Relaxed structures from a DFT study of C on In's site at the P core of the 30° Shockley partial in InP (F-43m)

They can include metastable forms and reference structures, such as a clean host or a free molecule. Learned potentials proposed many of the starting structures, and made any amorphous part.

The defect in the perfect supercell (CIn287P288, charge -1), relaxed in r2SCAN:
576
Lattice="21.7031 -20.4618 0 21.7031 20.4618 0 0 0 16.707" pbc="T T T"
P 24.127 -14.492 -0.001
P 19.299 -11.092 0
P 26.556 -11.074 -0.001
In 14.473 -10.238 -0.001
In 21.713 -10.235 0.001
P 14.472 -7.678 -0.001
P 21.715 -7.675 0.003
P 28.962 -7.659 0.019
In 16.884 -6.823 0.002
In 24.132 -6.823 0.005
In 31.378 -6.787 0.047
P 16.879 -4.264 0.002
P 24.113 -4.264 0.009
P 38.556 -4.268 0.007
In 33.739 -3.453 0.046
In 12.055 -3.406 0
In 19.291 -3.409 0.004
In 26.526 -3.412 0.018
P 26.524 -0.853 0.011
P 33.755 -0.883 0.017
P 40.977 -0.867 -0.002
P 12.056 -0.847 -0.001
P 19.289 -0.85 0
In 14.467 0.011 -0.001
In 21.702 0.002 0.003
In 28.938 -0.002 0.016
P 7.237 2.569 -0.001
P 28.937 2.557 0.005
In 24.114 3.411 0
In 31.356 3.391 0.002
P 9.652 5.993 0
P 12.052 9.408 0.008
P 31.311 -4.237 0.066
P 15.601 9.499 1.949
P 17.948 12.817 1.949
In 15.646 6.919 2.023
In 18.039 10.264 2.031
In 20.396 13.635 2.021
In 20.497 -17.057 2.088
P 20.504 -14.497 2.088
P 27.735 -14.49 2.09
In 15.679 -13.653 2.086
In 22.917 -13.642 2.087
P 15.681 -11.092 2.087
P 22.923 -11.083 2.089
P 30.144 -11.074 2.097
In 10.856 -10.237 2.086
In 18.093 -10.237 2.088
In 25.339 -10.228 2.088
In 32.551 -10.203 2.099
P 10.854 -7.677 2.085
P 18.093 -7.677 2.09
P 25.329 -7.671 2.1
In 13.266 -6.823 2.088
In 20.507 -6.823 2.092
In 27.745 -6.817 2.106
In 34.919 -6.788 2.073
P 6.025 -4.264 2.083
P 13.262 -4.263 2.088
P 20.496 -4.264 2.093
P 27.713 -4.259 2.118
In 8.436 -3.408 2.086
In 15.674 -3.408 2.09
In 22.909 -3.412 2.098
In 30.117 -3.392 2.143
In 37.35 -3.418 2.098
P 1.194 -0.86 2.083
P 22.908 -0.854 2.092
P 37.37 -0.858 2.096
P 8.438 -0.848 2.086
P 15.672 -0.849 2.087
P 30.133 -0.838 2.116
In 3.606 -0.003 2.085
In 10.849 0.013 2.086
In 18.083 0.009 2.087
In 25.321 -0.001 2.1
In 32.556 -0.016 2.105
In 39.78 -0.011 2.09
P 32.556 2.546 2.097
P 3.615 2.556 2.087
P 10.852 2.572 2.084
P 18.082 2.568 2.075
P 25.321 2.557 2.089
P 39.789 2.55 2.089
In 6.026 3.415 2.088
In 13.264 3.434 2.082
In 20.496 3.417 2.08
In 27.734 3.409 2.094
In 34.971 3.389 2.086
P 13.26 5.992 2.078
P 20.494 5.973 2.065
P 27.734 5.967 2.084
P 34.972 5.952 2.086
In 8.444 6.833 2.092
In 22.906 6.823 2.075
In 30.149 6.811 2.087
P 22.904 9.38 2.064
P 30.148 9.371 2.083
In 25.315 10.23 2.075
P 25.311 12.788 2.07
In 27.724 13.638 2.081
P 20.474 16.192 2.077
In 22.888 17.042 2.08
P 32.52 -7.653 2.156
P 34.937 -4.238 2.155
In 16.869 3.447 4.148
P 16.857 6.011 4.113
In 19.277 6.838 4.142
P 19.267 9.396 4.114
In 14.465 10.248 4.119
In 21.682 10.238 4.141
P 14.453 12.799 4.139
P 21.655 12.795 4.111
In 16.863 13.637 4.119
In 24.077 13.637 4.145
P 21.703 -17.907 4.177
In 24.114 -17.053 4.176
P 16.886 -14.498 4.177
P 24.118 -14.495 4.178
In 19.298 -13.645 4.177
In 26.53 -13.639 4.179
P 12.064 -11.091 4.175
P 19.301 -11.086 4.178
P 26.529 -11.082 4.184
In 14.475 -10.237 4.176
In 21.715 -10.233 4.179
In 28.941 -10.226 4.188
P 14.475 -7.677 4.177
P 21.71 -7.674 4.184
P 28.922 -7.669 4.211
In 9.645 -6.824 4.173
In 16.889 -6.823 4.181
In 24.124 -6.822 4.192
In 31.329 -6.81 4.237
P 9.643 -4.264 4.174
P 16.88 -4.264 4.179
P 24.107 -4.264 4.193
P 31.333 -4.252 4.22
P 38.573 -4.266 4.176
In 4.812 -3.415 4.171
In 12.055 -3.407 4.175
In 19.292 -3.41 4.181
In 26.518 -3.41 4.206
In 33.745 -3.396 4.236
P 4.816 -0.855 4.173
P 19.29 -0.851 4.174
P 26.523 -0.851 4.194
P 40.991 -0.857 4.178
P 12.054 -0.847 4.174
P 33.752 -0.841 4.209
In 7.228 0.001 4.175
In 14.466 0.01 4.174
In 21.704 0 4.18
In 28.935 0.007 4.205
In 36.169 -0.007 4.186
P 7.232 2.559 4.176
P 14.465 2.569 4.169
P 21.703 2.558 4.168
P 28.937 2.564 4.189
P 36.174 2.553 4.182
In 9.644 3.417 4.176
In 24.116 3.41 4.177
In 31.355 3.401 4.189
In 38.585 3.404 4.178
P 9.645 5.973 4.179
P 24.116 5.968 4.164
P 31.354 5.961 4.179
In 12.056 6.835 4.172
In 26.528 6.819 4.173
In 33.768 6.81 4.176
P 12.055 9.388 4.177
P 26.527 9.377 4.163
In 28.941 10.223 4.172
P 28.936 12.783 4.168
P 24.103 16.196 4.167
In 19.278 17.046 4.171
In 21.697 20.457 4.175
In 34.967 -6.822 6.245
P 18.076 2.572 6.238
In 20.491 3.417 6.25
P 20.49 5.974 6.23
In 15.676 6.825 6.23
In 22.902 6.826 6.245
P 15.675 9.377 6.2
P 22.901 9.383 6.228
In 18.084 10.232 6.221
In 25.313 10.232 6.246
P 18.088 12.787 6.199
P 25.304 12.791 6.234
In 20.494 13.637 6.228
In 20.498 -17.056 6.266
P 20.502 -14.497 6.267
P 27.735 -14.492 6.268
In 15.681 -13.647 6.268
In 22.913 -13.642 6.268
P 15.683 -11.087 6.266
P 22.915 -11.084 6.271
P 30.148 -11.078 6.274
In 18.096 -10.233 6.269
In 25.329 -10.231 6.276
P 10.852 -7.679 6.263
P 18.097 -7.674 6.272
P 25.324 -7.673 6.287
P 32.555 -7.668 6.303
In 13.264 -6.823 6.265
In 20.513 -6.822 6.279
In 27.735 -6.819 6.307
P 6.022 -4.265 6.26
P 13.26 -4.263 6.265
P 20.496 -4.263 6.273
P 27.727 -4.261 6.294
P 34.962 -4.265 6.302
In 8.434 -3.411 6.262
In 15.672 -3.407 6.266
In 22.908 -3.412 6.282
In 30.14 -3.408 6.309
In 37.375 -3.421 6.272
P 1.203 -0.854 6.264
P 8.435 -0.853 6.264
P 22.908 -0.853 6.273
P 37.375 -0.86 6.272
P 15.67 -0.848 6.263
P 30.14 -0.849 6.293
In 3.613 -0.001 6.264
In 10.847 0.003 6.264
In 18.08 0.013 6.256
In 25.322 -0.001 6.283
In 32.555 -0.004 6.306
In 39.785 -0.008 6.268
P 3.617 2.557 6.266
P 10.849 2.561 6.265
P 25.321 2.558 6.269
P 32.558 2.554 6.284
P 39.79 2.553 6.267
In 6.029 3.413 6.266
In 13.26 3.419 6.261
In 27.734 3.411 6.279
In 34.971 3.401 6.274
P 13.262 5.973 6.258
P 27.733 5.969 6.266
P 34.972 5.962 6.268
In 8.444 6.828 6.269
In 30.151 6.806 6.273
P 30.147 9.368 6.264
In 10.86 10.238 6.274
In 32.559 10.222 6.264
In 27.719 13.638 6.25
P 20.492 16.196 6.256
In 22.9 17.049 6.259
In 9.64 -6.824 8.349
P 19.284 -0.845 8.349
P 21.696 2.564 8.344
In 16.878 3.412 8.336
P 16.88 5.964 8.32
P 24.107 5.974 8.339
In 19.291 6.818 8.325
In 26.521 6.824 8.349
P 19.302 9.371 8.302
P 26.52 9.382 8.34
In 14.488 10.226 8.301
In 21.706 10.232 8.323
In 28.934 10.227 8.347
P 14.49 12.773 8.3
P 21.707 12.789 8.318
P 28.929 12.787 8.343
In 16.892 13.624 8.3
In 24.113 13.64 8.333
P 24.109 16.199 8.348
In 19.283 17.041 8.349
P 21.704 -17.907 8.355
In 24.115 -17.051 8.355
P 16.887 -14.501 8.356
P 24.121 -14.493 8.357
In 19.298 -13.645 8.358
In 26.533 -13.636 8.359
P 12.061 -11.095 8.354
P 19.303 -11.085 8.359
P 26.539 -11.079 8.363
In 14.473 -10.239 8.355
In 21.717 -10.23 8.364
In 28.954 -10.226 8.37
P 14.471 -7.678 8.354
P 21.726 -7.671 8.371
P 28.96 -7.669 8.388
In 16.884 -6.823 8.357
In 24.147 -6.822 8.391
In 31.379 -6.823 8.413
P 9.641 -4.265 8.352
P 16.877 -4.263 8.356
P 24.117 -4.264 8.372
P 31.352 -4.265 8.388
P 38.581 -4.276 8.354
In 4.816 -3.411 8.35
In 12.053 -3.409 8.353
In 19.288 -3.405 8.358
In 26.531 -3.415 8.386
In 33.773 -3.438 8.412
P 4.819 -0.852 8.354
P 12.052 -0.85 8.354
P 26.529 -0.855 8.373
P 33.765 -0.876 8.386
P 40.992 -0.86 8.354
In 7.23 0.003 8.354
In 14.464 0.006 8.353
In 21.698 0.005 8.355
In 28.944 -0.003 8.385
In 36.174 -0.018 8.368
P 36.175 2.544 8.361
P 7.234 2.561 8.355
P 14.464 2.562 8.351
P 28.94 2.555 8.368
In 9.646 3.419 8.355
In 24.109 3.415 8.351
In 31.362 3.379 8.387
In 38.585 3.4 8.358
P 31.356 5.945 8.365
P 9.65 5.974 8.356
In 12.063 6.833 8.351
In 33.765 6.805 8.361
P 12.068 9.385 8.355
In 21.697 20.457 8.354
In 20.497 -17.057 10.444
P 20.507 -14.497 10.446
P 27.742 -14.486 10.446
In 15.677 -13.658 10.447
In 22.92 -13.638 10.448
P 15.679 -11.096 10.444
In 18.091 -10.238 10.446
P 10.849 -7.678 10.438
P 18.091 -7.678 10.446
In 13.261 -6.824 10.441
P 6.025 -4.262 10.439
P 13.259 -4.264 10.442
P 20.494 -4.261 10.447
In 8.436 -3.408 10.441
In 15.671 -3.408 10.444
P 1.198 -0.854 10.444
P 15.67 -0.85 10.442
P 8.437 -0.849 10.443
P 22.903 -0.849 10.445
In 3.61 0.001 10.443
In 10.848 0.01 10.444
In 18.081 0.007 10.441
In 39.78 -0.017 10.445
P 39.79 2.545 10.445
P 3.618 2.56 10.444
P 10.85 2.568 10.446
P 18.079 2.564 10.433
P 25.315 2.561 10.442
In 6.03 3.419 10.444
In 13.261 3.425 10.441
In 20.492 3.416 10.434
P 34.97 5.942 10.448
P 13.265 5.979 10.441
P 20.492 5.972 10.423
P 27.729 5.969 10.438
In 8.451 6.838 10.446
In 15.681 6.821 10.413
In 22.902 6.825 10.429
In 30.144 6.813 10.444
P 15.698 9.363 10.375
P 22.904 9.383 10.421
P 30.142 9.373 10.437
In 18.097 10.223 10.389
In 25.315 10.234 10.43
In 32.555 10.224 10.44
P 18.11 12.772 10.374
P 25.314 12.792 10.43
In 20.5 13.636 10.411
In 27.726 13.64 10.436
P 20.489 16.194 10.439
In 22.896 17.049 10.438
P 22.932 -11.079 10.451
P 30.164 -11.07 10.454
In 25.349 -10.222 10.46
P 25.385 -7.664 10.477
P 32.629 -7.663 10.469
In 35.099 -6.914 10.479
In 20.503 -6.821 10.45
In 27.825 -6.824 10.518
P 27.743 -4.266 10.473
P 34.982 -4.336 10.467
In 22.907 -3.408 10.455
In 30.157 -3.421 10.48
In 37.37 -3.441 10.457
P 30.15 -0.863 10.472
P 37.375 -0.877 10.452
In 32.589 -0.089 10.517
In 25.317 0.002 10.453
P 32.568 2.492 10.473
In 27.729 3.41 10.45
In 34.968 3.377 10.458
In 10.877 10.249 10.458
In 14.525 10.357 12.421
In 16.783 13.547 12.42
P 21.703 -17.911 12.532
In 24.115 -17.047 12.534
P 16.881 -14.52 12.533
P 24.133 -14.487 12.535
In 19.292 -13.655 12.533
In 26.548 -13.622 12.539
P 12.06 -11.094 12.528
P 19.299 -11.094 12.533
P 26.574 -11.062 12.544
In 14.471 -10.239 12.53
In 21.712 -10.234 12.535
P 14.469 -7.679 12.53
P 21.716 -7.675 12.536
In 9.643 -6.823 12.528
In 16.882 -6.823 12.533
In 24.133 -6.823 12.542
P 9.643 -4.263 12.529
P 16.877 -4.264 12.533
P 24.115 -4.263 12.541
P 38.567 -4.337 12.521
In 4.816 -3.408 12.528
In 12.054 -3.407 12.53
In 19.288 -3.407 12.535
P 26.522 -0.851 12.542
P 40.978 -0.878 12.533
P 4.822 -0.848 12.53
P 12.055 -0.849 12.531
P 19.286 -0.849 12.531
In 7.233 0.012 12.532
In 14.466 0.008 12.53
In 21.699 0.004 12.534
In 43.387 -0.01 12.534
P 36.169 2.502 12.542
P 7.241 2.572 12.532
P 14.466 2.565 12.528
P 21.698 2.561 12.524
P 28.936 2.554 12.537
In 9.65 3.438 12.534
In 16.877 3.426 12.523
In 24.11 3.413 12.53
In 31.355 3.389 12.538
In 38.574 3.377 12.537
P 9.664 5.998 12.534
P 16.874 5.981 12.515
P 24.111 5.971 12.519
P 31.352 5.952 12.53
In 19.285 6.832 12.511
In 26.523 6.822 12.526
In 33.763 6.806 12.531
In 12.073 6.871 12.53
P 12.122 9.421 12.522
P 19.283 9.386 12.502
P 26.523 9.38 12.52
In 21.692 10.234 12.51
In 28.936 10.228 12.526
P 21.691 12.791 12.513
P 28.934 12.787 12.525
In 24.101 13.641 12.52
P 24.109 16.2 12.526
In 19.253 17.022 12.529
In 28.995 -10.196 12.559
P 29.108 -7.642 12.604
P 31.351 -4.265 12.573
In 33.827 -3.653 12.649
In 26.529 -3.41 12.552
P 33.788 -1.026 12.602
In 36.158 -0.069 12.557
In 28.937 -0.006 12.551
In 31.598 -6.804 12.65
P 14.393 12.844 12.664
P 15.651 9.421 14.545
P 18.041 12.799 14.544
In 20.472 -17.086 14.618
P 20.495 -14.52 14.619
P 27.785 -14.445 14.621
In 15.677 -13.656 14.618
In 22.908 -13.651 14.619
P 15.679 -11.095 14.618
P 22.921 -11.089 14.621
P 30.284 -10.96 14.629
In 18.091 -10.238 14.62
In 25.337 -10.23 14.623
In 32.741 -10.026 14.613
P 10.852 -7.678 14.616
P 18.091 -7.678 14.62
P 25.349 -7.671 14.625
In 13.264 -6.823 14.618
In 20.505 -6.823 14.623
In 27.772 -6.822 14.629
P 6.025 -4.263 14.616
P 13.261 -4.263 14.619
P 20.495 -4.264 14.623
P 27.731 -4.263 14.639
In 37.248 -3.656 14.611
In 8.436 -3.407 14.617
In 15.672 -3.407 14.621
In 22.908 -3.411 14.627
P 37.31 -1.028 14.627
P 1.205 -0.85 14.617
P 22.906 -0.852 14.622
P 30.141 -0.856 14.638
P 8.438 -0.848 14.618
P 15.671 -0.849 14.619
In 39.717 -0.092 14.618
In 3.616 0.013 14.617
In 10.849 0.011 14.618
In 18.082 0.01 14.62
In 25.318 0 14.629
In 32.568 -0.042 14.627
P 32.559 2.524 14.622
P 39.764 2.489 14.62
P 3.635 2.575 14.619
P 10.852 2.569 14.619
P 18.08 2.568 14.613
P 25.318 2.559 14.618
In 13.263 3.43 14.615
In 20.493 3.417 14.613
In 27.731 3.409 14.623
In 34.968 3.385 14.62
In 6.048 3.45 14.619
P 34.969 5.948 14.618
P 13.264 5.986 14.614
P 20.493 5.973 14.601
P 27.731 5.967 14.614
In 22.904 6.824 14.607
In 30.146 6.811 14.617
In 8.5 6.921 14.62
In 15.665 6.87 14.596
P 22.904 9.381 14.6
P 30.145 9.371 14.613
In 18.063 10.249 14.588
In 25.314 10.232 14.608
In 32.557 10.224 14.616
P 25.311 12.79 14.61
In 20.45 13.637 14.594
In 27.724 13.64 14.614
P 20.486 16.195 14.612
In 22.895 17.051 14.613
In 30.146 -3.415 14.66
P 33.003 -7.371 14.853
P 34.832 -4.786 14.851
C 34.544 -6.522 15.341
P 14.044 13.089 16.423
In 14.381 10.434 16.529
In 16.66 13.656 16.529
P 21.701 -17.911 16.705
In 24.113 -17.051 16.704
P 16.884 -14.512 16.705
In 19.294 -13.652 16.705
In 26.541 -13.631 16.703
P 12.062 -11.093 16.704
In 28.973 -10.212 16.699
In 9.645 -6.822 16.704
P 9.644 -4.263 16.705
In 4.814 -3.41 16.703
P 4.82 -0.85 16.705
In 7.23 0.009 16.705
In 36.166 -0.044 16.698
In 43.388 -0.008 16.701
P 36.173 2.523 16.705
P 14.466 2.569 16.703
P 21.702 2.559 16.701
In 9.646 3.434 16.703
In 16.873 3.436 16.698
In 38.58 3.387 16.702
P 16.87 5.995 16.681
P 24.114 5.969 16.696
P 31.354 5.953 16.705
In 19.285 6.836 16.686
In 26.526 6.82 16.702
In 33.765 6.808 16.705
In 12.062 6.853 16.697
P 19.278 9.389 16.674
P 26.526 9.378 16.696
In 21.688 10.233 16.684
In 28.938 10.226 16.702
P 21.676 12.79 16.679
P 28.936 12.786 16.701
In 24.089 13.64 16.694
P 24.105 16.199 16.7
In 19.265 17.037 16.695
